Relaxed crystal structures

Ba2Sb (I4/mmm), relaxed in PBEsol:
{"group": "I4/mmm", "cell": {"a": 5.121, "c": 18.753}, "sites": [["Ba", "4c", 0, 0.5, 0], ["Ba", "4e", 0, 0, 0.319], ["Sb", "4e", 0, 0, 0.133]]}

Ba3LaSb2 (Immm), relaxed in r2SCAN+rVV10:
{"group": "Immm", "cell": {"a": 5.002, "b": 5.236, "c": 18.51}, "sites": [["La", "2b", 0.5, 0, 0], ["Ba", "2d", 0, 0.5, 0], ["Ba", "4i", 0, 0, 0.322], ["Sb", "4i", 0, 0, 0.1301]]}

CsRu2Sb2 (I4/mmm), relaxed in r2SCAN+rVV10:
{"group": "I4/mmm", "cell": {"a": 4.126, "c": 16.194}, "sites": [["Cs", "2a", 0, 0, 0], ["Ru", "4d", 0, 0.5, 0.25], ["Sb", "4e", 0, 0, 0.347]]}

CsNi2Sb2 (I4/mmm), relaxed in r2SCAN+rVV10:
{"group": "I4/mmm", "cell": {"a": 4.293, "c": 14.451}, "sites": [["Cs", "2a", 0, 0, 0], ["Ni", "4d", 0, 0.5, 0.25], ["Sb", "4e", 0, 0, 0.3357]]}

CsRh2Sb2 (I4/mmm), relaxed in r2SCAN+rVV10:
{"group": "I4/mmm", "cell": {"a": 4.162, "c": 15.8}, "sites": [["Cs", "2a", 0, 0, 0], ["Rh", "4d", 0, 0.5, 0.25], ["Sb", "4e", 0, 0, 0.3462]]}

CsRhPdSb2 (I-4m2), relaxed in r2SCAN+rVV10:
{"group": "I-4m2", "cell": {"a": 4.402, "c": 14.788}, "sites": [["Cs", "2a", 0, 0, 0], ["Rh", "2c", 0, 0.5, 0.25], ["Pd", "2d", 0, 0.5, 0.75], ["Sb", "4e", 0, 0, 0.3436]]}

CsIr2Sb2 (I4/mmm), relaxed in r2SCAN+rVV10:
{"group": "I4/mmm", "cell": {"a": 4.169, "c": 15.775}, "sites": [["Cs", "2a", 0, 0, 0], ["Ir", "4d", 0, 0.5, 0.25], ["Sb", "4e", 0, 0, 0.3478]]}

Cs2RuRh3Sb4 (C222), relaxed in r2SCAN+rVV10:
{"group": "C222", "cell": {"a": 5.934, "b": 15.703, "c": 5.934}, "sites": [["Ru", "2a", 0, 0, 0], ["Rh", "2b", 0, 0.5, 0], ["Rh", "2c", 0.5, 0, 0.5], ["Rh", "2d", 0, 0, 0.5], ["Sb", "8l", 0.2474, 0.0949, 0.2473], ["Cs", "4k", 0.25, 0.25, 0.748]]}

Cs2RuRh3Sb4 (C222), relaxed in PBEsol:
{"group": "C222", "cell": {"a": 5.9, "b": 15.557, "c": 5.9}, "sites": [["Ru", "2a", 0, 0, 0], ["Rh", "2b", 0, 0.5, 0], ["Rh", "2c", 0.5, 0, 0.5], ["Rh", "2d", 0, 0, 0.5], ["Sb", "8l", 0.2476, 0.0962, 0.2474], ["Cs", "4k", 0.25, 0.25, 0.7478]]}

Cs2RuRh3Sb4 (Cm), relaxed in r2SCAN+rVV10:
{"group": "Cm", "cell": {"a": 16.232, "b": 4.195, "c": 8.396, "beta": 104.95}, "sites": [["Cs", "2a", 0, 0, 0], ["Cs", "2a", 0.0006, 0, 0.4996], ["Ru", "2a", 0.7499, 0, 0.1244], ["Rh", "2a", 0.7503, 0, 0.6247], ["Rh", "2a", 0.2505, 0, 0.3761], ["Rh", "2a", 0.2504, 0, 0.8739], ["Sb", "2a", 0.3459, 0, 0.1727], ["Sb", "2a", 0.3448, 0, 0.6722], ["Sb", "2a", 0.6553, 0, 0.3252], ["Sb", "2a", 0.6552, 0, 0.8291]]}
